Relaxed structures from a DFT study of these cases:
- the reaction N-H* + HfCl4 → N-HfCl3* + HCl at a full inhibitor layer of acetic acid (bound by AcOH + NH2* → C2H3O2* + NH3; 4.3 per nm²), less one molecule per cell, on amorphous Si3N4 with 4.3 NH2 and 4.3 NH per nm²
- HfCl4 adsorbed on a full inhibitor layer of acetic acid (bound by AcOH + NH2* → C2H3O2* + NH3; 4.3 per nm²), less one molecule per cell, on amorphous Si3N4 with 4.3 NH2 and 4.3 NH per nm²
- the reaction [C2H3O2]* + HfCl4 → Cl* + [C2H3O2]HfCl3 at a full inhibitor layer of acetic acid (bound by AcOH + NH2* → C2H3O2* + NH3; 4.3 per nm²), less one molecule per cell, on amorphous Si3N4 with 4.3 NH2 and 4.3 NH per nm²
- the reaction [C2H3O2]* + HfCl4 → Cl* + [C2H3O2]HfCl3 at a full inhibitor layer of acetic acid (bound by AcOH + NH2* → C2H3O2* + NH3; 4.3 per nm²) on amorphous Si3N4 with 4.3 NH2 and 4.3 NH per nm²
- the reaction N-H* + HfCl4 → N-HfCl3* + HCl at a full inhibitor layer of acetic acid (bound by AcOH + NH2* → C2H3O2* + NH3; 4.3 per nm²) on amorphous Si3N4 with 4.3 NH2 and 4.3 NH per nm²
- HfCl4 adsorbed on a full inhibitor layer of acetic acid (bound by AcOH + NH2* → C2H3O2* + NH3; 4.3 per nm²) on amorphous Si3N4 with 4.3 NH2 and 4.3 NH per nm²

They can include metastable forms and reference structures, such as a clean host or a free molecule. Learned potentials proposed many of the starting structures, and made any amorphous part.

A slab (C10Cl4H33HfN41O10Si31), relaxed in r2SCAN+rVV10 with the first 39 atoms held:
130
Lattice="10.7284 0 0 0.5929 10.8538 0 0 0 27.5" pbc="T T F"
H 2.188 4.547 6
H 5.754 2.33 6.18
H 10.494 4.261 6.169
H 3.997 7.335 6.398
H 6.981 8.052 6.417
H 3.483 2.948 6.589
H 6.258 10.457 6.727
H 5.228 4.859 6.786
Si 1.007 4.577 6.898
H 1.956 8.568 7.009
H 10.335 1.802 7.178
N 3.734 6.919 7.282
Si 5.192 1.868 7.478
N 3.711 2.662 7.536
N 8.811 6.255 7.483
H 2.967 10.382 7.474
N 5.474 0.144 7.553
H 8.732 0.884 7.605
H 11.187 8.916 7.608
N 0.959 6.191 7.706
Si 7.428 7.49 7.714
N 8.138 0.096 7.828
Si 4.791 5.75 7.882
Si 2.231 7.385 7.867
N 10.335 8.554 8.019
N 1.193 3.546 8.275
Si 10.277 6.88 8.401
N 3.258 10.443 8.433
Si 10.619 2.415 8.501
N 6.178 6.616 8.522
Si 6.697 0.455 8.707
N 6.376 2.136 8.839
Si 2.889 3.427 8.774
Si 9.291 9.658 8.783
Si 8.696 4.95 8.914
N 7.897 8.588 8.904
N 9.094 3.269 8.985
N 3.942 4.813 9.137
N 2.371 7.853 9.543
Si 2.264 0.792 9.618
N 0.539 1.138 9.568
Si 3.49 9.258 9.634
Si 7.496 3.038 9.822
N 9.799 5.963 9.781
N 7.266 4.741 9.871
N 3.076 2.267 10
N 4.983 8.63 10.027
Si 6.641 8.915 10.046
Si 6.422 6.199 10.218
N 9.636 10.513 10.314
N 7.101 10.533 10.352
Si 3.926 5.092 10.826
N 3.436 10.56 10.803
Si 10.514 0.252 10.892
Si 1.959 7.07 11.107
N 7.051 7.581 11.096
N 5.008 6.286 11.236
N 2.296 5.338 11.275
N 7.784 2.489 11.448
Si 10.027 5.752 11.437
Si 8.419 10.302 11.525
Si 3.654 2.455 11.621
N 4.645 3.797 11.637
Si 4.697 7.936 11.642
N 0.961 9.681 11.622
N 10.518 4.108 11.791
N 11.105 7.05 11.758
N 3.029 7.988 12.145
N 4.745 1.269 12.2
Si 9.427 2.771 12.246
N 10.462 1.364 12.263
Si 1.433 4.239 12.327
Si 4.392 10.693 12.259
N 8.971 8.846 12.36
Si 6.446 1.726 12.462
N 8.673 5.964 12.46
Si 7.947 7.491 12.52
Si 10.643 8.565 12.453
N 2.201 2.699 12.572
H 4.874 4.129 12.57
N 5.28 9.263 12.608
N 7.303 0.331 12.877
Si 2.143 9.354 12.851
Si 1.277 1.368 13.168
H 8.801 5.474 13.338
N 2.935 10.839 13.284
H 5.521 9.152 13.59
O 6.364 2.863 13.708
H 7.726 0.212 13.789
O 9.132 3.241 13.823
O 1.307 4.931 13.867
N 0.873 8.807 13.887
O 7.084 7.522 13.977
O 3.521 5.114 14.181
C 2.388 5.294 14.579
H 0.936 8.131 14.633
O 0.713 1.575 14.734
C 5.856 2.812 14.922
C 8.984 2.693 15.047
O 9.023 7.225 15.058
C 7.814 7.349 15.106
O 8.511 1.601 15.234
H 6.893 4.632 15.242
O 5.199 1.846 15.307
C 6.135 4.025 15.729
C 1.306 1.139 15.839
H 5.207 4.597 15.793
H 9.174 4.645 15.929
C 2.053 5.908 15.9
Cl 4.832 9.778 15.876
O 2.494 1.375 16.023
H 1.005 6.195 15.964
C 9.465 3.613 16.127
H 10.557 3.601 16.125
H 2.709 6.761 16.08
H 5.979 7.083 16.197
H 0.818 10.277 16.248
C 7.023 7.327 16.368
H 6.418 3.745 16.742
H 2.272 5.171 16.679
C 0.433 0.374 16.753
H 7.062 8.326 16.81
H 10.193 0.864 16.858
H 9.097 3.281 17.095
H 7.488 6.635 17.068
Hf 4.318 0.98 17.185
H 0.918 0.198 17.707
Cl 6.552 0.825 17.928
Cl 3.845 3.223 17.923
Cl 3.839 10.824 19.018

A slab (C10Cl4H33HfN41O10Si31), relaxed in r2SCAN+rVV10 with the first 39 atoms held:
130
Lattice="10.7284 0 0 0.5929 10.8538 0 0 0 27.5" pbc="T T F"
H 2.188 4.547 6
H 5.754 2.33 6.18
H 10.494 4.261 6.169
H 3.997 7.335 6.398
H 6.981 8.052 6.417
H 3.483 2.948 6.589
H 6.258 10.457 6.727
H 5.228 4.859 6.786
Si 1.007 4.577 6.898
H 1.956 8.568 7.009
H 10.335 1.802 7.178
N 3.734 6.919 7.282
Si 5.192 1.868 7.478
N 3.711 2.662 7.536
N 8.811 6.255 7.483
H 2.967 10.382 7.474
N 5.474 0.144 7.553
H 8.732 0.884 7.605
H 11.187 8.916 7.608
N 0.959 6.191 7.706
Si 7.428 7.49 7.714
N 8.138 0.096 7.828
Si 4.791 5.75 7.882
Si 2.231 7.385 7.867
N 10.335 8.554 8.019
N 1.193 3.546 8.275
Si 10.277 6.88 8.401
N 3.258 10.443 8.433
Si 10.619 2.415 8.501
N 6.178 6.616 8.522
Si 6.697 0.455 8.707
N 6.376 2.136 8.839
Si 2.889 3.427 8.774
Si 9.291 9.658 8.783
Si 8.696 4.95 8.914
N 7.897 8.588 8.904
N 9.094 3.269 8.985
N 3.942 4.813 9.137
N 2.371 7.853 9.543
Si 2.265 0.797 9.617
N 0.541 1.145 9.573
Si 3.479 9.26 9.636
Si 7.491 3.04 9.829
N 9.8 5.957 9.789
N 7.269 4.743 9.881
N 3.084 2.268 10.002
N 4.974 8.635 10.012
Si 6.63 8.919 10.029
Si 6.413 6.2 10.21
N 7.103 10.531 10.339
N 9.645 10.519 10.309
Si 3.922 5.092 10.83
N 3.42 10.564 10.807
Si 10.522 0.258 10.9
Si 1.962 7.073 11.104
N 7.03 7.587 11.075
N 5.004 6.288 11.232
N 2.288 5.336 11.264
N 7.774 2.497 11.469
Si 10.031 5.751 11.456
Si 8.429 10.293 11.503
Si 3.665 2.457 11.625
N 4.653 3.802 11.643
Si 4.705 7.94 11.634
N 0.961 9.679 11.613
N 11.108 7.055 11.75
N 10.51 4.1 11.814
N 3.035 8.007 12.13
N 4.752 1.264 12.212
N 10.474 1.361 12.28
Si 9.431 2.754 12.256
Si 1.437 4.242 12.335
N 8.955 8.823 12.339
Si 4.379 10.705 12.255
Si 10.636 8.567 12.443
Si 6.476 1.704 12.492
N 8.723 6.012 12.518
Si 7.915 7.481 12.505
N 2.22 2.706 12.579
H 4.929 4.123 12.568
N 5.264 9.283 12.6
Si 2.139 9.364 12.848
N 7.384 0.34 12.862
Si 1.273 1.389 13.219
H 8.515 5.361 13.267
N 2.941 10.845 13.308
H 5.745 9.195 13.485
O 6.227 2.706 13.835
O 9.04 3.195 13.818
H 8.1 10.771 13.779
O 1.301 4.959 13.859
O 6.947 7.565 13.859
N 0.865 8.818 13.871
O 3.461 5.528 14.08
C 2.334 5.506 14.527
O 0.77 1.757 14.734
H 0.901 8.249 14.701
O 7.04 5.517 14.787
C 6.646 6.659 14.823
H 3.814 3.163 14.881
C 5.677 2.26 14.954
C 9.021 2.831 15.086
O 5.977 1.148 15.405
O 8.578 1.731 15.409
H 4.882 7.65 15.435
C 4.674 3.147 15.561
H 5.06 4.166 15.592
H 10.386 4.338 15.609
Cl 8.645 9.577 15.682
C 1.945 6.028 15.872
H 0.918 6.389 15.887
C 5.792 7.252 15.889
C 1.413 1.752 15.955
C 9.501 3.863 16.029
H 3.139 10.834 15.975
H 8.707 4.61 16.119
H 2.641 6.798 16.197
H 1.427 10.592 16.329
H 6.323 8.087 16.353
C 1.685 0.396 16.507
O 1.676 2.795 16.484
H 4.373 2.795 16.541
H 1.999 5.188 16.571
H 5.542 6.5 16.634
Hf 7.474 0.674 17.03
H 9.7 3.435 17.006
H 1.911 0.47 17.567
Cl 6.924 2.865 17.848
Cl 6.406 10.374 18.232
Cl 9.385 0.485 18.376

A slab (C10Cl4H33HfN41O10Si31), relaxed in r2SCAN+rVV10 with the first 39 atoms held:
130
Lattice="10.7284 0 0 0.5929 10.8538 0 0 0 27.5" pbc="T T F"
H 2.188 4.547 6
H 5.754 2.33 6.18
H 10.494 4.261 6.169
H 3.997 7.335 6.398
H 6.981 8.052 6.417
H 3.483 2.948 6.589
H 6.258 10.457 6.727
H 5.228 4.859 6.786
Si 1.007 4.577 6.898
H 1.956 8.568 7.009
H 10.335 1.802 7.178
N 3.734 6.919 7.282
Si 5.192 1.868 7.478
N 3.711 2.662 7.536
N 8.811 6.255 7.483
H 2.967 10.382 7.474
N 5.474 0.144 7.553
H 8.732 0.884 7.605
H 11.187 8.916 7.608
N 0.959 6.191 7.706
Si 7.428 7.49 7.714
N 8.138 0.096 7.828
Si 4.791 5.75 7.882
Si 2.231 7.385 7.867
N 10.335 8.554 8.019
N 1.193 3.546 8.275
Si 10.277 6.88 8.401
N 3.258 10.443 8.433
Si 10.619 2.415 8.501
N 6.178 6.616 8.522
Si 6.697 0.455 8.707
N 6.376 2.136 8.839
Si 2.889 3.427 8.774
Si 9.291 9.658 8.783
Si 8.696 4.95 8.914
N 7.897 8.588 8.904
N 9.094 3.269 8.985
N 3.942 4.813 9.137
N 2.371 7.853 9.543
Si 2.265 0.793 9.618
N 0.54 1.138 9.568
Si 3.49 9.259 9.634
Si 7.496 3.038 9.822
N 9.8 5.962 9.781
N 7.266 4.741 9.871
N 3.075 2.269 10.003
N 4.983 8.629 10.027
Si 6.641 8.914 10.046
Si 6.421 6.199 10.217
N 9.636 10.516 10.313
N 7.102 10.534 10.351
Si 3.925 5.093 10.826
N 3.44 10.562 10.802
Si 10.516 0.25 10.891
Si 1.958 7.072 11.107
N 7.05 7.58 11.095
N 5.008 6.286 11.237
N 2.296 5.339 11.276
N 7.785 2.484 11.445
Si 10.028 5.751 11.437
Si 8.421 10.305 11.523
Si 3.654 2.455 11.624
N 4.644 3.798 11.638
Si 4.695 7.936 11.642
N 0.964 9.676 11.613
N 10.519 4.106 11.791
N 11.104 7.05 11.758
N 3.028 7.989 12.146
N 4.746 1.27 12.203
Si 9.429 2.767 12.246
N 10.466 1.36 12.267
Si 1.435 4.239 12.329
Si 4.392 10.693 12.259
Si 10.642 8.567 12.45
N 8.969 8.847 12.357
Si 6.448 1.727 12.462
N 8.674 5.964 12.459
Si 7.948 7.49 12.517
N 2.203 2.698 12.578
H 4.878 4.13 12.569
N 5.282 9.263 12.607
N 7.31 0.336 12.876
Si 2.14 9.355 12.851
Si 1.281 1.365 13.172
H 8.799 5.472 13.336
N 2.935 10.837 13.282
H 5.524 9.151 13.587
O 6.366 2.873 13.702
H 7.688 0.173 13.8
O 9.13 3.242 13.819
O 1.308 4.933 13.867
N 0.865 8.821 13.882
O 7.089 7.518 13.976
O 3.521 5.129 14.189
C 2.385 5.313 14.577
O 0.7 1.581 14.741
H 0.906 8.186 14.663
C 5.865 2.814 14.917
C 8.972 2.712 15.049
O 9.029 7.227 15.06
C 7.82 7.341 15.105
H 6.867 4.653 15.24
O 8.484 1.63 15.25
O 5.227 1.836 15.304
C 6.13 4.025 15.731
H 5.193 4.578 15.82
C 1.333 1.269 15.857
O 2.556 1.36 15.915
H 9.125 4.667 15.927
C 2.038 5.952 15.884
H 0.992 6.247 15.929
Cl 4.899 9.773 15.879
C 9.459 3.646 16.115
H 10.55 3.678 16.075
H 2.697 6.803 16.058
H 5.987 7.032 16.185
C 7.025 7.296 16.364
H 10.155 0.843 16.734
H 6.438 3.737 16.735
H 2.241 5.226 16.677
H 7.037 8.293 16.81
C 0.482 0.819 16.985
H 9.134 3.303 17.094
H 7.5 6.612 17.064
Hf 4.324 0.982 17.169
H 1.381 10.655 17.239
H 0.705 1.421 17.868
Cl 3.773 3.22 17.886
Cl 6.536 0.896 17.98
Cl 3.799 10.813 18.967

A slab (C10H33N41O10Si31), relaxed in r2SCAN+rVV10 with the first 39 atoms held:
125
Lattice="10.7284 0 0 0.5929 10.8538 0 0 0 25" pbc="T T F"
H 2.188 4.547 6
H 5.754 2.33 6.18
H 10.494 4.261 6.169
H 3.997 7.335 6.398
H 6.981 8.052 6.418
H 3.483 2.948 6.589
H 6.258 10.457 6.727
H 5.228 4.859 6.786
Si 1.007 4.577 6.898
H 1.956 8.568 7.009
H 10.335 1.802 7.179
N 3.734 6.919 7.282
Si 5.192 1.868 7.478
N 3.711 2.662 7.536
N 8.811 6.255 7.483
H 2.967 10.382 7.474
N 5.474 0.144 7.553
H 8.732 0.884 7.606
H 11.187 8.916 7.608
N 0.959 6.191 7.706
Si 7.428 7.49 7.714
N 8.138 0.096 7.828
Si 4.791 5.75 7.882
Si 2.231 7.385 7.867
N 10.335 8.554 8.019
N 1.193 3.546 8.275
Si 10.277 6.88 8.401
N 3.258 10.443 8.433
Si 10.619 2.415 8.501
N 6.178 6.616 8.522
Si 6.697 0.455 8.707
N 6.376 2.136 8.839
Si 2.889 3.427 8.774
Si 9.291 9.658 8.783
Si 8.696 4.95 8.914
N 7.897 8.588 8.904
N 9.094 3.269 8.985
N 3.942 4.813 9.137
N 2.371 7.853 9.543
Si 2.26 0.793 9.617
N 0.537 1.142 9.573
Si 3.485 9.26 9.635
Si 7.493 3.038 9.836
N 9.796 5.962 9.789
N 7.269 4.743 9.878
N 3.081 2.263 9.989
N 4.979 8.63 10.018
Si 6.635 8.918 10.034
Si 6.419 6.199 10.213
N 7.105 10.529 10.345
N 9.642 10.506 10.316
Si 3.932 5.092 10.829
N 3.417 10.559 10.81
Si 10.515 0.26 10.902
Si 1.966 7.067 11.103
N 7.049 7.585 11.082
N 5.011 6.29 11.238
N 2.299 5.336 11.272
N 7.775 2.502 11.473
Si 10.03 5.747 11.45
Si 8.421 10.296 11.517
Si 3.669 2.456 11.602
N 4.659 3.799 11.633
Si 4.704 7.941 11.64
N 0.961 9.686 11.627
N 11.112 7.048 11.749
N 10.509 4.104 11.818
N 3.034 7.995 12.14
N 4.749 1.264 12.161
N 10.466 1.36 12.282
Si 9.418 2.762 12.274
Si 1.439 4.229 12.321
Si 4.382 10.712 12.258
Si 10.65 8.56 12.44
N 8.973 8.834 12.371
Si 6.444 1.72 12.5
N 2.217 2.698 12.545
N 8.704 5.99 12.509
Si 7.94 7.486 12.503
H 4.907 4.104 12.572
N 5.255 9.282 12.602
Si 2.146 9.362 12.847
N 7.303 0.309 12.864
Si 1.281 1.391 13.19
N 2.939 10.842 13.311
H 8.749 5.474 13.381
H 5.768 9.23 13.468
H 7.732 0.198 13.776
O 6.283 2.734 13.827
O 9.08 3.174 13.851
O 1.312 4.934 13.86
O 6.948 7.558 13.856
N 0.879 8.786 13.882
O 3.514 5.232 14.176
C 2.369 5.333 14.571
H 0.975 8.089 14.605
O 0.817 1.738 14.732
C 5.712 2.26 14.973
O 5.353 1.115 15.094
C 9.006 2.569 15.059
C 7.072 6.952 15.053
O 8.604 1.445 15.222
O 8.06 6.337 15.379
H 5.027 6.58 15.392
H 4.788 4.007 15.687
C 1.609 1.786 15.841
H 10.455 3.843 15.93
C 2.003 5.918 15.902
C 5.842 7.123 15.883
H 5.562 8.177 15.924
C 5.582 3.328 16.007
H 0.943 6.154 15.967
O 2.293 2.745 16.084
H 6.503 3.907 16.076
H 2.613 6.8 16.095
H 2.42 10.57 16.115
C 9.449 3.486 16.153
H 8.809 4.369 16.18
C 1.462 0.57 16.69
H 2.241 5.17 16.661
H 0.402 0.39 16.881
H 6.004 6.73 16.883
H 5.318 2.886 16.963
H 9.425 2.967 17.107
H 2.022 0.676 17.615

A slab (C10H33N41O10Si31), relaxed in r2SCAN+rVV10 with the first 39 atoms held:
125
Lattice="10.7284 0 0 0.5929 10.8538 0 0 0 25" pbc="T T F"
H 2.188 4.547 6
H 5.754 2.33 6.18
H 10.494 4.261 6.169
H 3.997 7.335 6.398
H 6.981 8.052 6.418
H 3.483 2.948 6.589
H 6.258 10.457 6.727
H 5.228 4.859 6.786
Si 1.007 4.577 6.898
H 1.956 8.568 7.009
H 10.335 1.802 7.179
N 3.734 6.919 7.282
Si 5.192 1.868 7.478
N 3.711 2.662 7.536
N 8.811 6.255 7.483
H 2.967 10.382 7.474
N 5.474 0.144 7.553
H 8.732 0.884 7.606
H 11.187 8.916 7.608
N 0.959 6.191 7.706
Si 7.428 7.49 7.714
N 8.138 0.096 7.828
Si 4.791 5.75 7.882
Si 2.231 7.385 7.867
N 10.335 8.554 8.019
N 1.193 3.546 8.275
Si 10.277 6.88 8.401
N 3.258 10.443 8.433
Si 10.619 2.415 8.501
N 6.178 6.616 8.522
Si 6.697 0.455 8.707
N 6.376 2.136 8.839
Si 2.889 3.427 8.774
Si 9.291 9.658 8.783
Si 8.696 4.95 8.914
N 7.897 8.588 8.904
N 9.094 3.269 8.985
N 3.942 4.813 9.137
N 2.371 7.853 9.543
Si 2.26 0.793 9.617
N 0.536 1.144 9.576
Si 3.485 9.259 9.635
Si 7.494 3.037 9.839
N 9.796 5.962 9.79
N 7.269 4.743 9.879
N 3.079 2.264 9.989
N 4.978 8.627 10.014
Si 6.633 8.918 10.032
Si 6.419 6.199 10.213
N 7.102 10.529 10.343
N 9.642 10.512 10.316
Si 3.932 5.09 10.829
N 3.417 10.558 10.808
Si 10.515 0.262 10.904
Si 1.969 7.066 11.102
N 7.044 7.588 11.085
N 5.011 6.288 11.239
N 2.299 5.334 11.271
N 7.776 2.504 11.478
Si 10.031 5.747 11.451
Si 8.419 10.297 11.514
Si 3.668 2.456 11.601
N 4.66 3.798 11.635
Si 4.708 7.94 11.639
N 0.964 9.685 11.62
N 0.385 7.048 11.747
N 10.509 4.104 11.821
N 3.037 7.994 12.139
N 4.749 1.264 12.157
N 10.468 1.359 12.292
Si 9.42 2.763 12.282
Si 1.44 4.231 12.325
Si 4.382 10.711 12.255
Si 10.652 8.562 12.432
N 8.977 8.834 12.361
Si 6.442 1.718 12.499
N 2.22 2.7 12.549
N 8.709 5.993 12.512
Si 7.944 7.489 12.502
H 4.898 4.105 12.575
N 5.25 9.282 12.604
Si 2.146 9.362 12.844
N 7.29 0.3 12.865
Si 1.285 1.391 13.198
N 2.939 10.842 13.304
H 8.734 5.472 13.383
H 5.816 9.248 13.437
H 7.767 0.233 13.759
O 6.284 2.725 13.833
O 9.085 3.169 13.862
O 1.31 4.951 13.855
O 6.968 7.582 13.862
N 0.875 8.791 13.877
O 3.512 5.213 14.183
C 2.366 5.351 14.565
H 0.968 8.096 14.602
O 0.863 1.771 14.744
C 5.681 2.272 14.969
C 7.015 6.916 15.034
O 5.28 1.14 15.087
C 9.002 2.528 15.052
O 8.633 1.387 15.171
O 7.93 6.191 15.343
H 4.936 6.765 15.33
H 4.761 4.02 15.686
C 1.68 1.843 15.837
C 2.006 5.996 15.869
C 5.799 7.18 15.86
H 2.75 0.053 15.962
C 5.561 3.344 16
H 10.414 3.773 16.015
H 0.932 6.136 15.973
H 2.53 6.95 15.955
H 5.646 8.256 15.965
H 6.478 3.93 16.058
O 2.11 2.902 16.211
C 9.396 3.42 16.182
H 8.757 4.303 16.197
H 1.647 10.738 16.421
C 1.927 0.53 16.502
H 2.359 5.347 16.671
H 5.895 6.711 16.835
H 5.306 2.904 16.96
H 9.329 2.877 17.121
H 2.224 0.687 17.536

A slab (C10Cl4H33HfN41O10Si31), relaxed in r2SCAN+rVV10 with the first 39 atoms held:
130
Lattice="10.7284 0 0 0.5929 10.8538 0 0 0 27.5" pbc="T T F"
H 2.188 4.547 6
H 5.754 2.33 6.18
H 10.494 4.261 6.169
H 3.997 7.335 6.398
H 6.981 8.052 6.417
H 3.483 2.948 6.589
H 6.258 10.457 6.727
H 5.228 4.859 6.786
Si 1.007 4.577 6.898
H 1.956 8.568 7.009
H 10.335 1.802 7.178
N 3.734 6.919 7.282
Si 5.192 1.868 7.478
N 3.711 2.662 7.536
N 8.811 6.255 7.483
H 2.967 10.382 7.474
N 5.474 0.144 7.553
H 8.732 0.884 7.605
H 11.187 8.916 7.608
N 0.959 6.191 7.706
Si 7.428 7.49 7.714
N 8.138 0.096 7.828
Si 4.791 5.75 7.882
Si 2.231 7.385 7.867
N 10.335 8.554 8.019
N 1.193 3.546 8.275
Si 10.277 6.88 8.401
N 3.258 10.443 8.433
Si 10.619 2.415 8.501
N 6.178 6.616 8.522
Si 6.697 0.455 8.707
N 6.376 2.136 8.839
Si 2.889 3.427 8.774
Si 9.291 9.658 8.783
Si 8.696 4.95 8.914
N 7.897 8.588 8.904
N 9.094 3.269 8.985
N 3.942 4.813 9.137
N 2.371 7.853 9.543
N 0.536 1.128 9.54
Si 2.262 0.796 9.608
Si 3.478 9.262 9.636
Si 7.498 3.038 9.833
N 9.82 5.939 9.794
N 7.268 4.743 9.882
N 3.077 2.262 9.982
N 4.971 8.644 10.047
Si 6.632 8.912 10.036
Si 6.418 6.206 10.221
N 7.095 10.526 10.331
N 9.631 10.511 10.329
Si 3.921 5.108 10.83
N 3.409 10.563 10.805
Si 10.538 0.24 10.871
Si 1.945 7.081 11.113
N 7.071 7.588 11.072
N 4.999 6.31 11.243
N 2.28 5.348 11.272
N 7.798 2.479 11.466
Si 10.012 5.736 11.475
N 0.964 9.639 11.538
Si 8.398 10.324 11.517
Si 3.678 2.472 11.585
N 4.676 3.811 11.608
Si 4.664 7.952 11.663
N 11.09 7.054 11.775
N 10.484 4.093 11.917
N 4.746 1.271 12.145
N 10.556 1.339 12.237
N 2.993 8.009 12.169
Si 4.387 10.71 12.244
Si 9.45 2.682 12.272
Si 1.446 4.255 12.366
Si 10.621 8.577 12.411
N 8.928 8.864 12.45
Si 6.434 1.754 12.489
N 2.252 2.733 12.54
H 4.918 4.117 12.549
N 8.691 6.002 12.495
Si 7.894 7.474 12.535
N 5.275 9.279 12.622
Si 2.098 9.404 12.834
N 7.336 0.383 12.868
Si 1.342 1.423 13.195
H 8.531 5.401 13.301
N 2.937 10.853 13.287
H 5.461 9.144 13.612
H 7.732 10.706 13.712
O 6.245 2.814 13.783
O 9.025 2.742 13.917
O 1.347 4.926 13.902
O 6.949 7.46 13.918
N 0.777 8.949 13.909
O 3.561 5.156 14.135
C 2.451 5.166 14.634
O 0.934 1.929 14.708
O 7.3 5.377 14.724
O 9.374 0.686 14.759
C 9.035 1.873 14.902
C 5.673 2.294 14.896
C 6.881 6.499 14.884
O 5.427 1.109 14.969
H 2.168 8.329 15.112
Hf 10.174 9.481 15.415
H 3.425 1.323 15.574
H 4.566 3.932 15.602
Cl 3.378 8.358 15.626
Cl 9.795 7.169 15.87
Cl 7.857 9.855 15.927
H 2.384 0.025 16.04
C 1.419 1.912 15.985
C 5.373 3.288 15.959
H 8.329 3.447 16.143
H 6.225 3.944 16.113
C 2.151 5.393 16.072
C 6.227 6.935 16.149
C 2.608 1.071 16.244
C 8.599 2.398 16.213
H 1.437 6.209 16.175
H 6.011 7.995 16.17
H 5.308 6.358 16.267
H 1.652 4.512 16.477
H 7.772 1.779 16.57
H 3.058 5.615 16.625
O 0.857 2.578 16.815
H 9.425 2.27 16.913
H 5.083 2.774 16.87
H 6.899 6.682 16.97
H 2.91 1.187 17.281
Cl 0.618 10.044 17.328

A slab (C10Cl3H32HfN41O10Si31), relaxed in r2SCAN+rVV10 with the first 39 atoms held:
128
Lattice="10.7284 0 0 0.5929 10.8538 0 0 0 27.5" pbc="T T F"
H 2.188 4.547 6
H 5.754 2.33 6.18
H 10.494 4.261 6.169
H 3.997 7.335 6.398
H 6.981 8.052 6.417
H 3.483 2.948 6.589
H 6.258 10.457 6.727
H 5.228 4.859 6.786
Si 1.007 4.577 6.898
H 1.956 8.568 7.009
H 10.335 1.802 7.178
N 3.734 6.919 7.282
Si 5.192 1.868 7.478
N 3.711 2.662 7.536
N 8.811 6.255 7.483
H 2.967 10.382 7.474
N 5.474 0.144 7.553
H 8.732 0.884 7.605
H 11.187 8.916 7.608
N 0.959 6.191 7.706
Si 7.428 7.49 7.714
N 8.138 0.096 7.828
Si 4.791 5.75 7.882
Si 2.231 7.385 7.867
N 10.335 8.554 8.019
N 1.193 3.546 8.275
Si 10.277 6.88 8.401
N 3.258 10.443 8.433
Si 10.619 2.415 8.501
N 6.178 6.616 8.522
Si 6.697 0.455 8.707
N 6.376 2.136 8.839
Si 2.889 3.427 8.774
Si 9.291 9.658 8.783
Si 8.696 4.95 8.914
N 7.897 8.588 8.904
N 9.094 3.269 8.985
N 3.942 4.813 9.137
N 2.371 7.853 9.543
N 0.539 1.131 9.54
Si 2.264 0.797 9.607
Si 3.477 9.263 9.637
Si 7.498 3.037 9.834
N 9.816 5.939 9.799
N 7.267 4.742 9.881
N 3.081 2.262 9.981
N 4.968 8.639 10.041
Si 6.629 8.912 10.033
Si 6.417 6.203 10.218
N 7.094 10.527 10.329
N 9.633 10.517 10.325
Si 3.922 5.106 10.829
N 3.411 10.567 10.806
Si 10.542 0.237 10.868
Si 1.944 7.08 11.113
N 7.07 7.583 11.062
N 5 6.308 11.244
N 2.281 5.345 11.268
N 7.797 2.479 11.468
Si 10.009 5.735 11.481
N 0.975 9.636 11.528
Si 8.399 10.33 11.512
Si 3.681 2.471 11.584
N 4.681 3.808 11.603
Si 4.665 7.951 11.659
N 11.087 7.054 11.771
N 10.484 4.094 11.933
N 4.743 1.272 12.159
N 10.554 1.335 12.237
N 2.996 8.001 12.182
Si 4.379 10.713 12.249
Si 9.447 2.677 12.277
Si 1.452 4.252 12.367
Si 10.618 8.584 12.397
N 8.928 8.867 12.423
Si 6.434 1.755 12.496
N 2.253 2.727 12.537
H 4.915 4.114 12.546
N 8.682 5.998 12.508
Si 7.9 7.481 12.519
N 5.266 9.285 12.61
N 7.337 0.382 12.867
Si 2.086 9.391 12.852
Si 1.337 1.42 13.192
N 2.931 10.841 13.303
H 8.588 5.447 13.358
H 5.599 9.177 13.56
H 7.766 10.714 13.724
O 6.258 2.826 13.785
O 9.028 2.726 13.924
O 1.383 4.981 13.881
O 6.918 7.523 13.863
N 0.756 8.942 13.894
O 3.605 5.155 14.08
C 2.493 5.345 14.54
O 0.926 1.949 14.696
O 9.388 0.666 14.764
O 7.237 5.516 14.844
C 6.696 6.592 14.833
C 9.101 1.863 14.916
C 5.705 2.307 14.908
O 5.455 1.123 14.982
H 4.788 7.357 15.344
Hf 10.222 9.44 15.427
H 3.458 1.264 15.556
H 4.628 3.957 15.641
H 1.944 7.048 15.635
C 2.219 6.01 15.843
C 5.721 7.088 15.843
C 1.562 2.18 15.887
Cl 9.751 7.156 15.87
Cl 7.893 9.861 15.943
C 5.432 3.299 15.98
H 6.297 3.942 16.126
H 2.246 0.196 16.194
H 8.546 3.478 16.195
C 2.626 1.213 16.256
C 8.787 2.421 16.252
H 1.375 5.544 16.341
H 6.128 7.987 16.309
H 3.108 5.988 16.468
O 1.2 3.107 16.561
H 5.534 6.324 16.591
H 7.967 1.836 16.679
H 9.655 2.274 16.897
H 5.147 2.782 16.891
H 2.973 1.427 17.263
Cl 0.74 9.968 17.316
